Relaxed surfaces of HgCaO2 (R-3m)

Miller indices refer to the conventional cell with roughly a = 3.6 Å, c = 18.6 Å. A slab's termination, or an adsorbate's site, needn't be the most stable one. Unless it was free, the lattice is the bulk crystal's, which may come from another functional.

A (01-12) slab (5 Ca, 5 Hg and 10 O atoms), relaxed in r2SCAN+rVV10:
20
Lattice="3.5456 0 0 0 6.5572 0 0 0 27.9142" pbc="T T F"
O 0 2.856 7.712
Ca 1.773 1.557 8.228
Hg 0 4.745 8.175
O 0 0.094 8.66
O 1.773 1.821 10.502
Ca 0 0.411 11.037
Hg 1.773 3.695 11.077
O 1.773 5.57 11.644
O 0 0.855 13.352
Hg 0 2.723 13.957
Ca 1.773 6.002 13.957
O 0 4.591 14.562
O 1.773 6.433 16.27
Hg 1.773 1.75 16.838
Ca 0 5.035 16.877
O 1.773 3.624 17.412
O 0 5.352 19.254
Hg 0 0.701 19.74
Ca 1.773 3.888 19.686
O 0 2.59 20.202

A (01-12) slab (7 Ca, 7 Hg and 14 O atoms), relaxed in r2SCAN+rVV10 with the first 10 atoms held:
28
Lattice="3.5456 0 0 0 6.5572 0 0 0 33.7484" pbc="T T F"
Hg 0 2.723 13.957
Ca 1.773 6.002 13.957
O 0 4.588 14.57
O 1.773 6.457 16.261
Hg 1.773 1.764 16.874
Ca 0 5.043 16.874
O 1.773 3.629 17.487
O 0 5.498 19.178
Hg 0 0.806 19.791
Ca 1.773 4.084 19.791
O 0 2.849 7.708
Ca 1.773 1.551 8.227
Hg 0 4.738 8.173
O 0 0.087 8.659
O 1.773 1.818 10.5
Ca 0 0.408 11.037
Hg 1.773 3.691 11.076
O 1.773 5.566 11.644
O 0 0.856 13.349
O 0 2.672 20.4
O 1.773 4.52 22.104
Ca 0 3.12 22.712
Hg 1.773 6.394 22.672
O 1.773 1.711 23.248
O 0 3.441 25.089
Ca 1.773 1.978 25.522
Hg 0 5.348 25.576
O 0 0.679 26.041
